Relaxed structures from a DFT study of the gas-phase silylation NbCl5 + Si2H6 → Nb(SiH3)Cl4 + SiH3Cl

They can include metastable forms and fragments. Learned potentials proposed many of the starting structures.

A free molecule (4 Cl, 3 H, 1 Nb and 1 Si atoms, singlet), relaxed in ωB97X-D3(BJ):
9
pbc="F F F"
Nb 0.84 0.725 0.455
Cl 0.32 1.683 2.439
Cl 1.35 -1.315 1.37
Cl -0.468 2.148 -0.779
Cl 2.761 1.031 -0.675
Si -0.917 -0.858 -0.606
H -1.968 -0.766 0.446
H -0.461 -2.261 -0.746
H -1.456 -0.386 -1.903
